Relaxed structures: Cmc21 K2S3(110) on P63/mmc MoTe2(0001)

1 cell of K2S3(110) on 4 of MoTe2(0001), with [1-10] along [1-100]; the film is strained by +0.2% and −3.5% in the plane and +0.9% along its normal. The learned potential PET-MAD placed the film on the substrate, for up to three pairs of terminations. DFT then relaxed up to 6 Å on each side of the interface, with the rest of the substrate held and the rest of the film rigid, and the same atoms of each slab alone.

The interface (16 K, 16 Mo, 24 S and 32 Te atoms), relaxed in r2SCAN+rVV10:
88
Lattice="0 6.1415 0 -7.0916 0 0 0 0 64" pbc="T T F"
Te -5.324 1.024 6.822
Te -1.778 1.024 6.822
Te -3.551 4.094 6.822
Te -0.005 4.094 6.822
Mo -3.553 2.048 8.612
Mo -0.007 2.048 8.612
Mo -5.326 5.119 8.612
Mo -1.78 5.119 8.612
Te -5.325 1.024 10.406
Te -1.779 1.024 10.406
Te -3.552 4.094 10.406
Te -0.006 4.094 10.406
Te -3.546 2.047 13.883
Te 0 2.047 13.883
Te -5.319 5.118 13.883
Te -1.773 5.118 13.883
Mo -5.319 1.024 15.679
Mo -1.773 1.024 15.679
Mo -3.546 4.094 15.679
Mo 0 4.094 15.679
Te -3.546 2.047 17.474
Te 0 2.047 17.474
Te -5.319 5.118 17.474
Te -1.773 5.118 17.474
Te -5.319 1.024 21.003
Te -1.773 1.024 21.003
Te -3.546 4.094 21.003
Te 0 4.094 21.003
Mo -3.546 2.047 22.799
Mo 0 2.047 22.799
Mo -5.319 5.118 22.799
Mo -1.773 5.118 22.799
Te -5.319 1.024 24.594
Te -1.773 1.024 24.594
Te -3.546 4.094 24.594
Te 0 4.094 24.594
Te -3.551 2.049 28.08
Te -7.087 2.052 28.085
Te -5.327 5.113 28.077
Te -1.774 5.116 28.093
Mo -5.317 1.008 29.873
Mo -1.774 1.038 29.868
Mo -7.083 4.095 29.892
Mo -3.566 4.095 29.876
Te -1.786 5.122 31.65
Te -7.08 2.042 31.668
Te -3.553 2.048 31.668
Te -5.321 5.119 31.693
S -0.771 4.044 34.624
K -1.639 0.934 34.719
S -6.614 2.869 35.799
K -3.481 3.675 36.337
S -4.202 0.604 36.575
S -0.643 2.275 37.458
K -6.923 5.347 37.604
S -3.009 6.135 38.188
S -4.181 4.768 39.261
K -5.277 1.726 39.528
K -1.754 2.931 40.384
S -0.623 6.037 40.624
S -6.564 4.668 41.701
K -3.376 5.486 42.276
S -4.165 2.442 42.511
S -0.659 4.04 43.3
K -6.926 0.994 43.527
S -3.008 1.809 44.127
S -4.191 0.447 45.182
K -5.303 3.556 45.417
K -1.754 4.752 46.293
S -0.623 1.716 46.533
S -6.564 0.347 47.61
K -3.376 1.165 48.185
S -4.165 4.263 48.42
S -0.659 5.861 49.209
K -6.926 2.814 49.436
S -3.008 3.63 50.036
S -4.191 2.268 51.091
K -5.303 5.377 51.326
K -1.758 0.406 52.192
S -0.646 3.484 52.435
S -6.566 2.125 53.522
K -3.401 2.928 54.13
S -4.189 6.002 54.282
S -0.625 1.571 55.175
K -7.045 4.652 55.306
S -3.148 5.364 55.98
K -5.119 1.273 57.093
S -4.478 4.321 57.179

The strained slab of Cmc21 K2S3(110) alone (16 K and 24 S atoms), relaxed in r2SCAN+rVV10:
40
Lattice="0 6.1415 0 -7.0916 0 0 0 0 35.84" pbc="T T F"
S -0.899 3.944 6.62
K -1.588 0.851 6.698
S -6.672 2.863 7.803
K -3.486 3.606 8.465
S -4.183 0.55 8.623
S -0.639 2.252 9.503
K -6.935 5.315 9.647
S -3.009 6.106 10.257
S -4.193 4.752 11.338
K -5.287 1.692 11.588
K -1.758 2.885 12.447
S -0.627 5.992 12.687
S -6.568 4.623 13.764
K -3.38 5.44 14.339
S -4.169 2.397 14.574
S -0.662 3.995 15.363
K -6.93 0.948 15.591
S -3.011 1.764 16.19
S -4.195 0.402 17.245
K -5.307 3.511 17.48
K -1.758 4.706 18.357
S -0.627 1.67 18.596
S -6.568 0.302 19.673
K -3.38 1.119 20.248
S -4.169 4.217 20.483
S -0.662 5.815 21.272
K -6.93 2.769 21.5
S -3.011 3.584 22.099
S -4.195 2.222 23.154
K -5.307 5.331 23.39
K -1.762 0.36 24.255
S -0.649 3.439 24.498
S -6.57 2.08 25.585
K -3.405 2.882 26.193
S -4.193 5.957 26.345
S -0.628 1.525 27.238
K -7.049 4.607 27.369
S -3.152 5.318 28.043
K -5.122 1.228 29.156
S -4.482 4.275 29.242
